Relaxed structures from a DFT study of I in place of one Ni atom 3.8 Å below the Si-terminated NiSi2(111) surface

They can include metastable forms, forms that only their symmetry keeps from distorting, and reference structures, such as a clean host or a free molecule. Many lattices were held, and may come from another functional. Learned potentials proposed many of the starting structures, and made any amorphous part.

A slab (1 I, 15 Ni and 32 Si atoms), relaxed in rev-vdW-DF2 with the first 16 atoms held:
48
Lattice="7.6835 0 0 -3.8417 6.6541 0 0 0 24.5" pbc="T T F"
Si 0 2.218 5.5
Si 3.842 2.218 5.5
Si -1.921 5.545 5.5
Si 1.921 5.545 5.5
Ni 1.921 1.109 6.284
Ni 5.763 1.109 6.284
Ni 0 4.436 6.284
Ni 3.842 4.436 6.284
Si 0 0 7.068
Si 3.842 0 7.068
Si -1.921 3.327 7.068
Si 1.921 3.327 7.068
Si 1.921 1.109 8.637
Si 5.763 1.109 8.637
Si 0 4.436 8.637
Si 3.842 4.436 8.637
Ni 3.846 0.001 9.414
Ni 7.674 0.006 9.446
Ni -1.92 3.324 9.414
Ni 1.926 3.324 9.415
Si 0.003 2.233 10.232
Si 3.846 2.215 10.213
Si -1.917 5.543 10.208
Si 1.911 5.534 10.231
Si 7.668 0.012 11.811
Si -1.919 3.333 11.772
Si 1.93 3.324 11.777
Si -0.003 6.65 11.772
Ni 3.844 2.216 12.54
Ni -1.926 5.551 12.532
Ni 0.006 2.263 12.594
Ni 1.891 5.522 12.591
Si 1.921 1.099 13.317
Si 5.767 1.111 13.313
Si 3.847 4.442 13.313
Si -0.025 4.454 13.46
Si 3.927 2.164 14.95
Si 0.061 2.284 14.988
Si -1.775 5.425 14.966
Si 1.857 5.499 14.993
Ni 2.005 1.02 15.592
Ni 5.861 1.099 15.611
Ni 3.864 4.403 15.589
Si 1.929 3.291 16.242
Si -3.779 6.615 16.332
Si -1.91 3.312 16.404
Si 0.075 6.642 16.41
I 1.3 3.643 18.634

A slab (1 I, 15 Ni and 32 Si atoms), relaxed in rev-vdW-DF2 with the first 16 atoms held:
48
Lattice="7.6835 0 0 -3.8417 6.6541 0 0 0 24.5" pbc="T T F"
Si 0 2.218 5.5
Si 3.842 2.218 5.5
Si -1.921 5.545 5.5
Si 1.921 5.545 5.5
Ni 1.921 1.109 6.284
Ni 5.763 1.109 6.284
Ni 0 4.436 6.284
Ni 3.842 4.436 6.284
Si 0 0 7.068
Si 3.842 0 7.068
Si -1.921 3.327 7.068
Si 1.921 3.327 7.068
Si 1.921 1.109 8.637
Si 5.763 1.109 8.637
Si 0 4.436 8.637
Si 3.842 4.436 8.637
Ni 3.846 0 9.415
Ni 7.673 0.006 9.446
Ni -1.919 3.323 9.414
Ni 1.927 3.324 9.415
Si 0.005 2.233 10.232
Si 3.848 2.215 10.212
Si -1.917 5.543 10.208
Si 1.91 5.533 10.232
Si 7.666 0.01 11.81
Si -1.918 3.332 11.772
Si 1.931 3.321 11.777
Si -0.003 6.649 11.772
Ni 3.846 2.216 12.542
Ni -1.929 5.55 12.534
Ni 0.007 2.259 12.594
Ni 1.889 5.518 12.595
Si 1.923 1.101 13.316
Si 5.768 1.105 13.314
Si 3.852 4.439 13.317
Si -0.026 4.451 13.458
Si 3.935 2.166 14.95
Si 0.033 2.287 14.992
Si -1.746 5.457 14.969
Si 1.89 5.469 14.99
Ni 5.839 1.049 15.615
Ni 1.982 1.073 15.595
Ni 3.936 4.404 15.596
Si 1.954 3.32 16.245
Si -3.772 6.616 16.341
Si -1.875 3.281 16.41
Si 0.045 6.642 16.408
I 1.314 3.697 18.63

A slab (1 I, 15 Ni and 32 Si atoms), relaxed in rev-vdW-DF2 with the first 16 atoms held:
48
Lattice="7.6835 0 0 -3.8417 6.6541 0 0 0 24.5" pbc="T T F"
Si 0 2.218 5.5
Si 3.842 2.218 5.5
Si -1.921 5.545 5.5
Si 1.921 5.545 5.5
Ni 1.921 1.109 6.284
Ni 5.763 1.109 6.284
Ni 0 4.436 6.284
Ni 3.842 4.436 6.284
Si 0 0 7.068
Si 3.842 0 7.068
Si -1.921 3.327 7.068
Si 1.921 3.327 7.068
Si 1.921 1.109 8.637
Si 5.763 1.109 8.637
Si 0 4.436 8.637
Si 3.842 4.436 8.637
Ni 3.853 0.007 9.401
Ni 7.672 0.007 9.401
Ni 1.921 3.327 9.433
Ni 5.763 3.313 9.4
Si -0.013 2.211 10.298
Si 3.855 2.211 10.3
Si 1.921 5.56 10.3
Si -1.921 5.545 10.393
Si 3.903 0.036 11.786
Si 7.622 0.037 11.784
Si 1.921 3.328 11.753
Si 5.763 3.259 11.784
Ni -0.013 2.212 12.649
Ni 3.855 2.212 12.651
Ni 1.921 5.561 12.653
Si 5.764 1.111 13.585
I -1.919 5.546 13.645
Si 1.921 1.852 13.98
Si 0.642 4.065 13.98
Si 3.199 4.065 13.979
Si 0.007 2.222 15.609
Si 3.84 2.222 15.604
Si 1.923 5.543 15.601
Ni 5.765 1.111 15.943
Si -1.919 5.547 16.171
Ni 1.924 1.188 16.404
Ni 0.069 4.401 16.401
Ni 3.777 4.4 16.401
Si 3.926 0.05 17.057
Si 7.603 0.048 17.058
Si 5.764 3.234 17.056
Si 1.923 3.33 17.183

A slab (1 I, 15 Ni and 32 Si atoms), relaxed in rev-vdW-DF2 with the first 16 atoms held:
48
Lattice="7.6835 0 0 -3.8417 6.6541 0 0 0 24.5" pbc="T T F"
Si 0 2.218 5.5
Si 3.842 2.218 5.5
Si -1.921 5.545 5.5
Si 1.921 5.545 5.5
Ni 1.921 1.109 6.284
Ni 5.763 1.109 6.284
Ni 0 4.436 6.284
Ni 3.842 4.436 6.284
Si 0 0 7.068
Si 3.842 0 7.068
Si -1.921 3.327 7.068
Si 1.921 3.327 7.068
Si 1.921 1.109 8.637
Si 5.763 1.109 8.637
Si 0 4.436 8.637
Si 3.842 4.436 8.637
Ni -1.917 3.342 9.404
Ni 1.92 3.327 9.436
Ni -3.83 6.642 9.4
Ni -0.015 6.651 9.401
Si -0.023 2.179 10.216
Si 3.885 2.216 10.219
Si 1.9 5.585 10.215
Si -1.921 5.545 10.381
Si 1.922 3.329 11.741
Si 3.689 0.108 11.782
Si -1.754 3.401 11.782
Si 3.822 6.473 11.777
Ni 0.076 1.961 12.564
Ni 4.026 2.413 12.572
Ni 1.661 5.612 12.561
Si 2.11 1.333 13.282
Si 0.095 4.162 13.269
Si 3.558 4.497 13.274
Si 5.76 1.112 13.499
I -1.915 5.546 14.508
Si -0.032 2.159 15.037
Si 3.894 2.229 15.048
Si 1.884 5.598 15.035
Ni 0.054 4.369 15.639
Ni 1.942 1.181 15.662
Ni 3.765 4.435 15.654
Ni 5.749 1.114 15.942
Si 1.923 3.33 16.534
Si 7.662 0.033 16.674
Si 5.749 3.32 16.68
Si 0.018 6.637 16.683
Si -1.96 5.569 17.862
